Computed properties of VNiI2F (C2/m)

This crystal was modelled from VCuBr2F (P2/m; itself a randomly generated crystal) by replacing Br by I, then replacing Cu by Ni.

Method
The geometry is from PBEsol (420 eV cutoff) under symmetry constraints. Single-point runs followed with r2SCAN. Values from the machine-learned potential MACE-MPA-0 follow a separate relaxation.

Computing times, on virtual CPUs of a shared Intel Xeon (Granite Rapids) server
Method | k-points | One run
PBEsol | 6×6×4 | 77 s on 8 CPUs
r2SCAN | 6×6×4 | 6.4 min on 4 CPUs
MACE-MPA-0 | n/a | under 1 s on 1 CPU
One run is the wall time to compute the 10-atom cell from scratch, at fixed geometry with those k-points, plus any analysis of its bands, orbitals and charges, which differs between methods.

Spin-orbit coupling is left out of the properties listed below, though the crystal holds I. The formation energy's elemental references include the I2 molecule. The spins were started antiparallel, and another order may lie lower.

Structure
The crystal is monoclinic, C2/m (No. 12), with a = 7.908 Å, b = 7.374 Å, c = 7.350 Å, β = 99.9°. Its sites are F 4i (0.250, 0, 0.001); V 2a (0, 0, 0), 2b (0, 1/2, 0); Ni 2c (0, 0, 1/2), 2d (0, 1/2, 1/2); I 8j (0.084, 1/4, 0.287).

Stability
At 0 K, MACE-MPA-0 finds it unstable, with imaginary vibration in a supercell of 80 atoms (down to 32i cm⁻¹).

Properties
Property | Method and value
Band gap (eV) | PBEsol gives 0.00, r2SCAN gives 0.20
Formation energy (eV/atom) | PBEsol gives −0.677
Spin moment per atom (μB) | PBEsol gives 0.00, r2SCAN gives 0.20
Volume per atom (Å³) | PBEsol gives 21.11, MACE-MPA-0 gives 26.38
Bulk modulus (GPa) | MACE-MPA-0 gives 38

It has no band gap in PBEsol, and the states at the Fermi level are mainly V d and Ni d. The hybrid HSE06 in a DFT program has no result, as its electronic state failed the program's own checks.